Relaxed structures from a DFT study of SiH3 adsorbed on Ir(111) precovered with 3.1 acac per nm²

They can include metastable forms and reference structures, such as a clean host or a free molecule. Learned potentials proposed many of the starting structures, and made any amorphous part.

A slab (C25H38Ir150O10Si), relaxed in rev-vdW-DF2 with the first 100 atoms held:
224
Lattice="13.643 0 0 -6.8215 11.8152 0 0 0 30" pbc="T T F"
Ir 1.364 0.788 6
Ir 4.093 0.788 6
Ir 6.821 0.788 6
Ir 9.55 0.788 6
Ir 12.279 0.788 6
Ir 0 3.151 6
Ir 2.729 3.151 6
Ir 5.457 3.151 6
Ir 8.186 3.151 6
Ir 10.914 3.151 6
Ir -1.364 5.514 6
Ir 1.364 5.514 6
Ir 4.093 5.514 6
Ir 6.822 5.514 6
Ir 9.55 5.514 6
Ir -2.729 7.877 6
Ir 0 7.877 6
Ir 2.729 7.877 6
Ir 5.457 7.877 6
Ir 8.186 7.877 6
Ir -4.093 10.24 6
Ir -1.364 10.24 6
Ir 1.364 10.24 6
Ir 4.093 10.24 6
Ir 6.822 10.24 6
Ir 0 0 8.228
Ir 2.729 0 8.228
Ir 5.457 0 8.228
Ir 8.186 0 8.228
Ir 10.914 0 8.228
Ir -1.364 2.363 8.228
Ir 1.364 2.363 8.228
Ir 4.093 2.363 8.228
Ir 6.822 2.363 8.228
Ir 9.55 2.363 8.228
Ir -2.729 4.726 8.228
Ir 0 4.726 8.228
Ir 2.729 4.726 8.228
Ir 5.457 4.726 8.228
Ir 8.186 4.726 8.228
Ir -4.093 7.089 8.228
Ir -1.364 7.089 8.228
Ir 1.364 7.089 8.228
Ir 4.093 7.089 8.228
Ir 6.821 7.089 8.228
Ir -5.457 9.452 8.228
Ir -2.729 9.452 8.228
Ir 0 9.452 8.228
Ir 2.729 9.452 8.228
Ir 5.457 9.452 8.228
Ir 0 1.575 10.456
Ir 2.729 1.575 10.456
Ir 5.457 1.575 10.456
Ir 8.186 1.575 10.456
Ir 10.914 1.575 10.456
Ir -1.364 3.938 10.456
Ir 1.364 3.938 10.456
Ir 4.093 3.938 10.456
Ir 6.822 3.938 10.456
Ir 9.55 3.938 10.456
Ir -2.729 6.301 10.456
Ir 0 6.301 10.456
Ir 2.729 6.301 10.456
Ir 5.457 6.301 10.456
Ir 8.186 6.301 10.456
Ir -4.093 8.665 10.456
Ir -1.364 8.665 10.456
Ir 1.364 8.665 10.456
Ir 4.093 8.665 10.456
Ir 6.821 8.665 10.456
Ir -5.457 11.027 10.456
Ir -2.729 11.027 10.456
Ir 0 11.027 10.456
Ir 2.729 11.027 10.456
Ir 5.457 11.027 10.456
Ir 1.364 0.788 12.684
Ir 4.093 0.788 12.684
Ir 6.821 0.788 12.684
Ir 9.55 0.788 12.684
Ir 12.279 0.788 12.684
Ir 0 3.151 12.684
Ir 2.729 3.151 12.684
Ir 5.457 3.151 12.684
Ir 8.186 3.151 12.684
Ir 10.914 3.151 12.684
Ir -1.364 5.514 12.684
Ir 1.364 5.514 12.684
Ir 4.093 5.514 12.684
Ir 6.822 5.514 12.684
Ir 9.55 5.514 12.684
Ir -2.729 7.877 12.684
Ir 0 7.877 12.684
Ir 2.729 7.877 12.684
Ir 5.457 7.877 12.684
Ir 8.186 7.877 12.684
Ir -4.093 10.24 12.684
Ir -1.364 10.24 12.684
Ir 1.364 10.24 12.684
Ir 4.093 10.24 12.684
Ir 6.822 10.24 12.684
Ir 8.193 0.013 14.917
Ir 10.922 0.009 14.909
Ir -1.35 2.363 14.948
Ir 1.352 2.352 14.899
Ir 4.096 2.353 14.883
Ir 6.823 2.356 14.918
Ir 9.544 2.374 14.877
Ir -2.707 4.718 14.916
Ir 0.003 4.715 14.894
Ir 2.721 4.722 14.911
Ir 5.444 4.721 14.929
Ir 8.161 4.732 14.877
Ir -4.09 7.098 14.896
Ir -1.358 7.079 14.926
Ir 1.375 7.083 14.922
Ir 6.797 7.119 14.925
Ir -5.451 9.446 14.931
Ir -2.721 9.444 14.914
Ir 0.013 9.44 14.943
Ir 2.725 9.454 14.899
Ir 5.447 9.459 14.949
Ir -4.094 11.808 14.873
Ir -1.336 11.81 14.929
Ir 6.82 11.81 14.907
Ir 4.096 7.096 14.96
Ir 2.724 1.531 17.027
Ir 4.049 3.897 17.049
Ir 8.164 6.312 17.026
Ir 10.959 1.559 17.13
Ir -1.367 3.941 17.115
Ir 1.367 3.902 17.108
Ir 6.823 3.965 17.125
Ir 9.521 4.044 17.06
Ir -2.731 6.301 17.093
Ir 2.727 6.281 17.099
Ir -1.356 8.649 17.091
Ir 1.34 8.59 17.106
Ir 6.818 8.666 17.141
Ir -5.411 11.018 17.122
Ir -0.022 11.039 17.145
Ir 2.716 11.021 17.076
Ir 5.406 11.036 17.096
Ir -2.733 11.064 17.055
Ir 0.041 1.501 17.242
Ir 5.43 1.616 17.222
Ir 8.121 1.558 17.182
Ir -0.012 6.233 17.183
Ir 5.47 6.298 17.154
Ir -4.067 8.674 17.179
Ir 4.03 8.691 17.219
H 7.901 1.432 18.783
H 11.144 1.442 18.755
Si 9.591 2.544 18.765
O 4.068 3.417 19.029
C 5.238 2.676 19.131
O -1.169 4.351 19.082
C -0.118 5.242 19.15
O 1.785 8.511 19.072
C 2.721 10.68 19.131
O 5.551 11.466 19.092
C -0.109 0.438 19.169
C 6.415 3.694 19.168
C 1.188 4.382 19.153
O 2.863 6.071 19.18
O -3.137 6.269 19.194
O -1.346 8.849 19.187
C 3.002 9.153 19.163
C -5.792 11.216 19.168
O 5.632 5.997 19.284
C -3.739 8.605 19.304
O 6.867 8.965 19.253
O 0.311 10.984 19.271
H 3.548 11.216 19.619
H 7.247 3.247 19.739
H 0.984 3.476 19.732
C -3.849 7.175 19.696
H -4.907 11.582 19.719
C 2.269 5.139 19.774
C -2.419 9.084 19.783
C 7.282 9.993 19.839
C 1.439 10.957 19.818
C 6.02 4.954 19.855
H -4.494 9.163 19.863
H 4.258 1.054 20.125
H -0.81 2.258 20.153
H 4.243 7.684 20.176
H 6.031 1.024 20.3
C 5.152 1.679 20.274
H 9.577 2.489 20.267
C -0.274 6.194 20.322
H -1.236 6.701 20.259
H 0.526 6.948 20.338
C 3.841 8.689 20.34
C -0.17 1.386 20.355
H 7.836 7.064 20.509
H 4.667 9.391 20.494
H 0.84 1.742 20.61
C 8.863 6.791 20.803
H 8.935 5.711 20.981
H -2.845 10.765 21.023
C -2.345 9.785 21.108
H 13.066 0.859 21.238
H 5.057 2.199 21.248
C 2.592 4.915 21.222
H 3.01 3.902 21.328
H -0.266 5.61 21.263
H 3.21 8.667 21.251
C 7.179 9.989 21.345
C 1.477 11.162 21.309
C 6.082 4.982 21.359
H -1.298 9.943 21.392
H 9.11 0.04 21.577
H 3.309 5.662 21.581
H 6.328 10.623 21.638
H 7.06 4.622 21.709
H 5.885 5.99 21.747
H 9.099 7.34 21.731
H 7 8.975 21.723
H 0.518 11.538 21.687
H 5.33 4.285 21.761
H 1.675 4.958 21.828
H 1.704 10.197 21.793
H -5.563 10.422 21.805
H -2.874 9.213 21.888

A slab (C25H38Ir150O10Si), relaxed in rev-vdW-DF2 with the first 100 atoms held:
224
Lattice="13.643 0 0 -6.8215 11.8152 0 0 0 30" pbc="T T F"
Ir 1.364 0.788 6
Ir 4.093 0.788 6
Ir 6.821 0.788 6
Ir 9.55 0.788 6
Ir 12.279 0.788 6
Ir 0 3.151 6
Ir 2.729 3.151 6
Ir 5.457 3.151 6
Ir 8.186 3.151 6
Ir 10.914 3.151 6
Ir -1.364 5.514 6
Ir 1.364 5.514 6
Ir 4.093 5.514 6
Ir 6.822 5.514 6
Ir 9.55 5.514 6
Ir -2.729 7.877 6
Ir 0 7.877 6
Ir 2.729 7.877 6
Ir 5.457 7.877 6
Ir 8.186 7.877 6
Ir -4.093 10.24 6
Ir -1.364 10.24 6
Ir 1.364 10.24 6
Ir 4.093 10.24 6
Ir 6.822 10.24 6
Ir 0 0 8.228
Ir 2.729 0 8.228
Ir 5.457 0 8.228
Ir 8.186 0 8.228
Ir 10.914 0 8.228
Ir -1.364 2.363 8.228
Ir 1.364 2.363 8.228
Ir 4.093 2.363 8.228
Ir 6.822 2.363 8.228
Ir 9.55 2.363 8.228
Ir -2.729 4.726 8.228
Ir 0 4.726 8.228
Ir 2.729 4.726 8.228
Ir 5.457 4.726 8.228
Ir 8.186 4.726 8.228
Ir -4.093 7.089 8.228
Ir -1.364 7.089 8.228
Ir 1.364 7.089 8.228
Ir 4.093 7.089 8.228
Ir 6.821 7.089 8.228
Ir -5.457 9.452 8.228
Ir -2.729 9.452 8.228
Ir 0 9.452 8.228
Ir 2.729 9.452 8.228
Ir 5.457 9.452 8.228
Ir 0 1.575 10.456
Ir 2.729 1.575 10.456
Ir 5.457 1.575 10.456
Ir 8.186 1.575 10.456
Ir 10.914 1.575 10.456
Ir -1.364 3.938 10.456
Ir 1.364 3.938 10.456
Ir 4.093 3.938 10.456
Ir 6.822 3.938 10.456
Ir 9.55 3.938 10.456
Ir -2.729 6.301 10.456
Ir 0 6.301 10.456
Ir 2.729 6.301 10.456
Ir 5.457 6.301 10.456
Ir 8.186 6.301 10.456
Ir -4.093 8.665 10.456
Ir -1.364 8.665 10.456
Ir 1.364 8.665 10.456
Ir 4.093 8.665 10.456
Ir 6.821 8.665 10.456
Ir -5.457 11.027 10.456
Ir -2.729 11.027 10.456
Ir 0 11.027 10.456
Ir 2.729 11.027 10.456
Ir 5.457 11.027 10.456
Ir 1.364 0.788 12.684
Ir 4.093 0.788 12.684
Ir 6.821 0.788 12.684
Ir 9.55 0.788 12.684
Ir 12.279 0.788 12.684
Ir 0 3.151 12.684
Ir 2.729 3.151 12.684
Ir 5.457 3.151 12.684
Ir 8.186 3.151 12.684
Ir 10.914 3.151 12.684
Ir -1.364 5.514 12.684
Ir 1.364 5.514 12.684
Ir 4.093 5.514 12.684
Ir 6.822 5.514 12.684
Ir 9.55 5.514 12.684
Ir -2.729 7.877 12.684
Ir 0 7.877 12.684
Ir 2.729 7.877 12.684
Ir 5.457 7.877 12.684
Ir 8.186 7.877 12.684
Ir -4.093 10.24 12.684
Ir -1.364 10.24 12.684
Ir 1.364 10.24 12.684
Ir 4.093 10.24 12.684
Ir 6.822 10.24 12.684
Ir 0.021 -0.001 14.922
Ir 2.737 0.01 14.905
Ir 10.905 0.005 14.912
Ir -1.345 2.349 14.922
Ir 6.826 2.347 14.891
Ir 9.555 2.349 14.917
Ir 1.368 2.377 14.925
Ir 4.1 2.38 14.908
Ir -0.005 4.735 14.922
Ir 2.719 4.733 14.894
Ir 5.436 4.737 14.911
Ir 8.189 4.733 14.869
Ir 10.926 4.683 14.885
Ir -4.087 7.096 14.866
Ir -1.363 7.093 14.918
Ir 1.36 7.097 14.938
Ir 4.089 7.091 14.938
Ir 6.825 7.106 14.901
Ir -5.449 9.463 14.91
Ir -2.727 9.478 14.937
Ir -0.007 9.455 14.923
Ir 2.725 9.46 14.939
Ir 5.45 9.452 14.915
Ir -1.362 11.799 14.919
Ir 1.361 11.811 14.928
Ir 5.468 1.576 17.046
Ir 6.82 3.953 17.017
Ir 8.187 6.271 17.021
Ir 5.446 11.074 17.05
Ir 0.026 1.56 17.116
Ir 2.749 1.617 17.084
Ir 8.175 1.595 17.098
Ir -1.374 3.929 17.078
Ir 4.134 3.943 17.13
Ir 9.492 3.949 17.115
Ir 1.339 3.967 17.115
Ir -2.766 6.228 17.059
Ir 0.001 6.317 17.101
Ir 5.478 6.312 17.113
Ir 1.373 8.652 17.116
Ir 4.089 8.659 17.112
Ir 6.802 8.683 17.133
Ir -5.467 10.985 17.104
Ir 2.757 11.063 17.137
Ir 10.931 1.614 17.228
Ir 2.757 6.261 17.189
Ir -4.14 8.655 17.178
Ir -1.359 8.713 17.189
Ir 0.004 11.034 17.201
Ir -2.767 11.12 17.256
Si -2.751 7.652 18.809
H -4.295 8.813 18.798
H -1.292 8.874 18.829
C 2.778 1.265 19.136
C 11.002 2.68 19.14
O -1.592 3.578 19.051
O 3.901 4.376 19.086
O -5.015 10.931 19.097
O 0.363 1.52 19.224
O 8.014 1.842 19.194
C 9.701 3.541 19.2
C 1.539 4.475 19.165
C 2.875 5.3 19.151
O -0.14 6.17 19.208
O 1.217 8.601 19.189
O 4.194 8.911 19.239
C -3.769 11.552 19.177
O 5.992 6.363 19.259
C 6.602 8.708 19.276
C 0.274 10.822 19.308
O 2.651 11.224 19.263
H 3.574 1.842 19.636
C 8.502 2.903 19.705
C 6.746 7.291 19.665
C 5.302 9.243 19.729
H 7.411 9.309 19.709
C 1.465 1.466 19.813
H 1.761 3.581 19.767
H 9.935 4.463 19.755
C 0.449 5.22 19.791
C 0.452 9.406 19.794
H -0.551 11.292 19.852
C 1.564 11.311 19.885
H 10.505 0.94 20.316
H 12.217 1.391 20.346
C 11.196 1.782 20.348
H 8.473 6.173 20.263
H 4.038 6.704 20.292
H -2.754 7.683 20.308
H -2.625 10.062 20.283
H 6.971 4.168 20.436
C 3.066 6.211 20.35
H 2.281 6.976 20.4
C -3.023 11.076 20.414
C 7.797 6.933 20.685
H 5.989 10.995 20.712
H -2.198 11.76 20.658
C 7.72 3.467 20.854
C 5.325 10.142 20.93
H 8.379 7.807 21.003
H -0.504 7.978 21.062
H -0.457 3.951 21.209
C 0.045 4.93 21.205
C -0.017 8.959 21.156
H 4.32 10.506 21.166
C 1.42 1.482 21.32
H 11.035 2.37 21.276
H 3.049 5.595 21.27
H -3.711 11.051 21.279
H 7.161 2.666 21.357
C 1.603 11.676 21.351
H 9.028 0.759 21.522
H 8.351 4.011 21.57
H -0.663 5.686 21.57
H 7.303 6.484 21.562
H -0.708 9.672 21.619
H 7.413 0.024 21.744
H 1.418 0.437 21.672
H 0.504 1.965 21.681
H 2.307 1.976 21.74
H 0.856 8.819 21.817
H 5.756 9.607 21.793
H 0.923 4.875 21.864
H 2.07 10.857 21.923

A slab (C25H38Ir150O10Si), relaxed in rev-vdW-DF2 with the first 100 atoms held:
224
Lattice="13.643 0 0 -6.8215 11.8152 0 0 0 30" pbc="T T F"
Ir 1.364 0.788 6
Ir 4.093 0.788 6
Ir 6.821 0.788 6
Ir 9.55 0.788 6
Ir 12.279 0.788 6
Ir 0 3.151 6
Ir 2.729 3.151 6
Ir 5.457 3.151 6
Ir 8.186 3.151 6
Ir 10.914 3.151 6
Ir -1.364 5.514 6
Ir 1.364 5.514 6
Ir 4.093 5.514 6
Ir 6.822 5.514 6
Ir 9.55 5.514 6
Ir -2.729 7.877 6
Ir 0 7.877 6
Ir 2.729 7.877 6
Ir 5.457 7.877 6
Ir 8.186 7.877 6
Ir -4.093 10.24 6
Ir -1.364 10.24 6
Ir 1.364 10.24 6
Ir 4.093 10.24 6
Ir 6.822 10.24 6
Ir 0 0 8.228
Ir 2.729 0 8.228
Ir 5.457 0 8.228
Ir 8.186 0 8.228
Ir 10.914 0 8.228
Ir -1.364 2.363 8.228
Ir 1.364 2.363 8.228
Ir 4.093 2.363 8.228
Ir 6.822 2.363 8.228
Ir 9.55 2.363 8.228
Ir -2.729 4.726 8.228
Ir 0 4.726 8.228
Ir 2.729 4.726 8.228
Ir 5.457 4.726 8.228
Ir 8.186 4.726 8.228
Ir -4.093 7.089 8.228
Ir -1.364 7.089 8.228
Ir 1.364 7.089 8.228
Ir 4.093 7.089 8.228
Ir 6.821 7.089 8.228
Ir -5.457 9.452 8.228
Ir -2.729 9.452 8.228
Ir 0 9.452 8.228
Ir 2.729 9.452 8.228
Ir 5.457 9.452 8.228
Ir 0 1.575 10.456
Ir 2.729 1.575 10.456
Ir 5.457 1.575 10.456
Ir 8.186 1.575 10.456
Ir 10.914 1.575 10.456
Ir -1.364 3.938 10.456
Ir 1.364 3.938 10.456
Ir 4.093 3.938 10.456
Ir 6.822 3.938 10.456
Ir 9.55 3.938 10.456
Ir -2.729 6.301 10.456
Ir 0 6.301 10.456
Ir 2.729 6.301 10.456
Ir 5.457 6.301 10.456
Ir 8.186 6.301 10.456
Ir -4.093 8.665 10.456
Ir -1.364 8.665 10.456
Ir 1.364 8.665 10.456
Ir 4.093 8.665 10.456
Ir 6.821 8.665 10.456
Ir -5.457 11.027 10.456
Ir -2.729 11.027 10.456
Ir 0 11.027 10.456
Ir 2.729 11.027 10.456
Ir 5.457 11.027 10.456
Ir 1.364 0.788 12.684
Ir 4.093 0.788 12.684
Ir 6.821 0.788 12.684
Ir 9.55 0.788 12.684
Ir 12.279 0.788 12.684
Ir 0 3.151 12.684
Ir 2.729 3.151 12.684
Ir 5.457 3.151 12.684
Ir 8.186 3.151 12.684
Ir 10.914 3.151 12.684
Ir -1.364 5.514 12.684
Ir 1.364 5.514 12.684
Ir 4.093 5.514 12.684
Ir 6.822 5.514 12.684
Ir 9.55 5.514 12.684
Ir -2.729 7.877 12.684
Ir 0 7.877 12.684
Ir 2.729 7.877 12.684
Ir 5.457 7.877 12.684
Ir 8.186 7.877 12.684
Ir -4.093 10.24 12.684
Ir -1.364 10.24 12.684
Ir 1.364 10.24 12.684
Ir 4.093 10.24 12.684
Ir 6.822 10.24 12.684
Ir 8.193 0.013 14.917
Ir 10.922 0.009 14.909
Ir -1.35 2.363 14.948
Ir 1.352 2.352 14.899
Ir 4.096 2.353 14.883
Ir 6.823 2.356 14.917
Ir 9.544 2.374 14.877
Ir -2.707 4.718 14.916
Ir 0.003 4.715 14.894
Ir 2.721 4.722 14.911
Ir 5.444 4.721 14.929
Ir 8.161 4.732 14.877
Ir -4.09 7.098 14.896
Ir -1.358 7.079 14.927
Ir 1.375 7.083 14.922
Ir 6.797 7.119 14.925
Ir -5.451 9.446 14.931
Ir -2.721 9.444 14.914
Ir 0.013 9.441 14.943
Ir 2.725 9.454 14.899
Ir 5.447 9.459 14.949
Ir -4.094 11.808 14.873
Ir -1.336 11.81 14.929
Ir 6.82 11.81 14.907
Ir 4.096 7.096 14.96
Ir 2.724 1.532 17.027
Ir 4.049 3.897 17.049
Ir 8.164 6.312 17.026
Ir 10.959 1.559 17.13
Ir -1.367 3.941 17.116
Ir 1.367 3.902 17.108
Ir 6.823 3.965 17.125
Ir 9.521 4.044 17.061
Ir -2.731 6.301 17.093
Ir 2.727 6.281 17.099
Ir -1.356 8.649 17.091
Ir 1.34 8.59 17.106
Ir 6.818 8.666 17.141
Ir -5.411 11.018 17.122
Ir -0.022 11.04 17.146
Ir 2.715 11.021 17.075
Ir 5.406 11.036 17.096
Ir -2.733 11.064 17.055
Ir 0.041 1.501 17.242
Ir 5.43 1.617 17.222
Ir 8.121 1.558 17.182
Ir -0.012 6.233 17.183
Ir 5.47 6.298 17.154
Ir -4.067 8.674 17.179
Ir 4.03 8.691 17.219
H 7.902 1.431 18.783
H 11.143 1.442 18.755
Si 9.591 2.544 18.765
O 4.068 3.417 19.029
C 5.238 2.676 19.131
O -1.169 4.352 19.082
C -0.118 5.242 19.15
O 1.786 8.51 19.072
C 2.721 10.679 19.13
O 5.551 11.466 19.091
C -0.109 0.438 19.169
C 6.416 3.695 19.168
C 1.188 4.382 19.153
O 2.863 6.071 19.18
O -3.136 6.27 19.194
O -1.347 8.851 19.188
C 3.003 9.152 19.162
C -5.792 11.216 19.168
O 5.632 5.998 19.284
C -3.74 8.605 19.304
O 6.867 8.965 19.253
O 0.311 10.985 19.271
H 3.547 11.217 19.618
H 7.247 3.248 19.738
H 0.984 3.476 19.732
C -3.847 7.176 19.698
H -4.908 11.582 19.719
C 2.269 5.139 19.774
C -2.422 9.09 19.78
C 7.282 9.992 19.839
C 1.439 10.953 19.819
C 6.021 4.954 19.855
H -4.496 9.162 19.862
H 4.26 1.053 20.125
H -0.811 2.257 20.153
H 4.243 7.683 20.177
H 6.033 1.026 20.3
C 5.153 1.68 20.273
H 9.576 2.487 20.267
C -0.274 6.195 20.322
H -1.234 6.704 20.258
H 0.528 6.947 20.338
C 3.842 8.689 20.34
C -0.17 1.386 20.355
H 7.842 7.061 20.516
H 4.669 9.39 20.492
H 0.84 1.743 20.609
C 8.87 6.792 20.809
H 8.945 5.714 20.99
H -2.88 10.767 21.017
C -2.352 9.802 21.1
H 13.066 0.858 21.238
H 5.057 2.199 21.248
C 2.592 4.915 21.223
H 3.011 3.903 21.328
H -0.267 5.611 21.263
H 3.212 8.671 21.252
C 7.179 9.989 21.345
C 1.474 11.14 21.312
C 6.083 4.983 21.359
H -1.307 9.989 21.373
H 3.309 5.663 21.581
H 6.327 10.624 21.637
H 2.319 11.782 21.6
H 7.063 4.624 21.708
H 5.886 5.991 21.746
H 9.107 7.345 21.734
H 6.999 8.975 21.722
H 0.532 11.561 21.686
H 5.332 4.285 21.761
H 1.676 4.958 21.828
H 1.639 10.155 21.783
H -5.564 10.421 21.805
H -2.857 9.22 21.888

A slab (C25H38Ir150O10Si), relaxed in rev-vdW-DF2 with the first 100 atoms held:
224
Lattice="13.643 0 0 -6.8215 11.8152 0 0 0 30" pbc="T T F"
Ir 1.364 0.788 6
Ir 4.093 0.788 6
Ir 6.821 0.788 6
Ir 9.55 0.788 6
Ir 12.279 0.788 6
Ir 0 3.151 6
Ir 2.729 3.151 6
Ir 5.457 3.151 6
Ir 8.186 3.151 6
Ir 10.914 3.151 6
Ir -1.364 5.514 6
Ir 1.364 5.514 6
Ir 4.093 5.514 6
Ir 6.822 5.514 6
Ir 9.55 5.514 6
Ir -2.729 7.877 6
Ir 0 7.877 6
Ir 2.729 7.877 6
Ir 5.457 7.877 6
Ir 8.186 7.877 6
Ir -4.093 10.24 6
Ir -1.364 10.24 6
Ir 1.364 10.24 6
Ir 4.093 10.24 6
Ir 6.822 10.24 6
Ir 0 0 8.228
Ir 2.729 0 8.228
Ir 5.457 0 8.228
Ir 8.186 0 8.228
Ir 10.914 0 8.228
Ir -1.364 2.363 8.228
Ir 1.364 2.363 8.228
Ir 4.093 2.363 8.228
Ir 6.822 2.363 8.228
Ir 9.55 2.363 8.228
Ir -2.729 4.726 8.228
Ir 0 4.726 8.228
Ir 2.729 4.726 8.228
Ir 5.457 4.726 8.228
Ir 8.186 4.726 8.228
Ir -4.093 7.089 8.228
Ir -1.364 7.089 8.228
Ir 1.364 7.089 8.228
Ir 4.093 7.089 8.228
Ir 6.821 7.089 8.228
Ir -5.457 9.452 8.228
Ir -2.729 9.452 8.228
Ir 0 9.452 8.228
Ir 2.729 9.452 8.228
Ir 5.457 9.452 8.228
Ir 0 1.575 10.456
Ir 2.729 1.575 10.456
Ir 5.457 1.575 10.456
Ir 8.186 1.575 10.456
Ir 10.914 1.575 10.456
Ir -1.364 3.938 10.456
Ir 1.364 3.938 10.456
Ir 4.093 3.938 10.456
Ir 6.822 3.938 10.456
Ir 9.55 3.938 10.456
Ir -2.729 6.301 10.456
Ir 0 6.301 10.456
Ir 2.729 6.301 10.456
Ir 5.457 6.301 10.456
Ir 8.186 6.301 10.456
Ir -4.093 8.665 10.456
Ir -1.364 8.665 10.456
Ir 1.364 8.665 10.456
Ir 4.093 8.665 10.456
Ir 6.821 8.665 10.456
Ir -5.457 11.027 10.456
Ir -2.729 11.027 10.456
Ir 0 11.027 10.456
Ir 2.729 11.027 10.456
Ir 5.457 11.027 10.456
Ir 1.364 0.788 12.684
Ir 4.093 0.788 12.684
Ir 6.821 0.788 12.684
Ir 9.55 0.788 12.684
Ir 12.279 0.788 12.684
Ir 0 3.151 12.684
Ir 2.729 3.151 12.684
Ir 5.457 3.151 12.684
Ir 8.186 3.151 12.684
Ir 10.914 3.151 12.684
Ir -1.364 5.514 12.684
Ir 1.364 5.514 12.684
Ir 4.093 5.514 12.684
Ir 6.822 5.514 12.684
Ir 9.55 5.514 12.684
Ir -2.729 7.877 12.684
Ir 0 7.877 12.684
Ir 2.729 7.877 12.684
Ir 5.457 7.877 12.684
Ir 8.186 7.877 12.684
Ir -4.093 10.24 12.684
Ir -1.364 10.24 12.684
Ir 1.364 10.24 12.684
Ir 4.093 10.24 12.684
Ir 6.822 10.24 12.684
Ir 2.734 0.013 14.907
Ir 8.185 0 14.934
Ir 10.925 0 14.95
Ir -1.344 2.337 14.931
Ir 9.561 2.341 14.922
Ir 1.363 2.372 14.932
Ir 4.099 2.385 14.91
Ir 6.826 2.352 14.893
Ir -0.003 4.732 14.919
Ir 2.716 4.732 14.893
Ir 5.43 4.75 14.919
Ir 8.189 4.732 14.865
Ir 10.929 4.68 14.878
Ir -4.084 7.096 14.862
Ir -1.362 7.094 14.915
Ir 1.355 7.1 14.935
Ir 4.084 7.099 14.945
Ir 6.828 7.098 14.887
Ir -5.442 9.475 14.893
Ir -2.726 9.482 14.936
Ir -0.007 9.458 14.924
Ir 2.734 9.467 14.938
Ir 5.45 9.458 14.91
Ir -1.362 11.804 14.917
Ir 6.821 11.805 14.951
Ir 5.464 1.583 17.046
Ir 6.817 3.962 17.016
Ir -2.762 6.23 17.048
Ir 8.187 6.27 17.02
Ir 0.012 1.548 17.132
Ir 2.748 1.622 17.085
Ir 8.169 1.607 17.102
Ir -1.375 3.927 17.07
Ir 9.501 3.95 17.09
Ir 1.336 3.961 17.119
Ir 4.132 3.954 17.137
Ir -0.001 6.32 17.099
Ir 5.491 6.323 17.116
Ir 1.364 8.657 17.112
Ir 4.053 8.665 17.1
Ir 6.846 8.659 17.055
Ir -5.451 10.986 17.092
Ir 2.737 11.078 17.133
Ir 10.927 1.622 17.245
Ir 2.741 6.259 17.174
Ir -4.132 8.654 17.165
Ir -1.362 8.714 17.194
Ir -0.005 11.042 17.206
Ir 5.452 10.969 17.246
Ir -2.759 11.126 17.261
Si -2.771 7.643 18.809
H -4.292 8.806 18.789
H -1.31 8.857 18.838
O -1.596 3.625 19.041
C 2.771 1.277 19.139
O 3.897 4.421 19.09
C 2.853 5.328 19.144
C 6.617 8.814 19.113
O 4.231 9.008 19.081
O -5.009 10.946 19.084
O 0.35 1.534 19.236
O 7.996 1.921 19.206
C 10.982 2.749 19.159
C 9.694 3.615 19.178
C 1.534 4.478 19.166
O -0.152 6.164 19.205
O 5.868 6.51 19.227
O 1.217 8.616 19.184
C 5.383 9.738 19.197
O 2.631 11.285 19.245
C -3.767 11.568 19.175
C 0.266 10.834 19.314
H 3.563 1.859 19.64
H 7.465 9.335 19.58
C 8.468 3.015 19.663
H 9.916 4.559 19.7
C 1.456 1.475 19.819
H 1.77 3.59 19.771
C 0.435 5.214 19.789
C 6.422 7.505 19.758
C 0.454 9.416 19.796
H -0.558 11.297 19.865
C 1.556 11.332 19.886
H 6.962 4.397 20.201
H 3.853 6.965 20.161
C 3.016 6.28 20.316
H -2.799 7.661 20.31
H -2.621 10.074 20.273
C 11.15 1.951 20.435
C 5.402 10.604 20.437
C -3.025 11.085 20.413
H 10.382 1.183 20.512
H 12.136 1.483 20.456
H 2.117 6.894 20.451
H 6.324 11.198 20.471
H 4.53 11.255 20.452
C 7.642 3.691 20.717
H -2.206 11.772 20.669
H 8.04 7.232 21.107
H -0.415 7.941 21.069
H 7.008 2.958 21.235
H -0.385 3.922 21.246
C 0.043 4.934 21.207
H 3.202 5.686 21.232
C 6.939 7.323 21.157
C -0.012 8.959 21.155
C 1.419 1.491 21.326
H 11.056 2.642 21.297
H 5.363 9.951 21.331
H -3.72 11.045 21.272
H 8.256 4.257 21.431
C 1.619 11.683 21.354
H 8.702 0.926 21.482
H -0.716 5.65 21.55
H 6.526 6.416 21.616
H -0.769 9.624 21.586
H 1.448 0.446 21.68
H 0.492 1.946 21.694
H 2.296 2.008 21.74
H 6.721 8.207 21.774
H 0.852 8.909 21.839
H 2.403 11.086 21.846
H 0.923 4.966 21.868
H 0.659 11.508 21.851
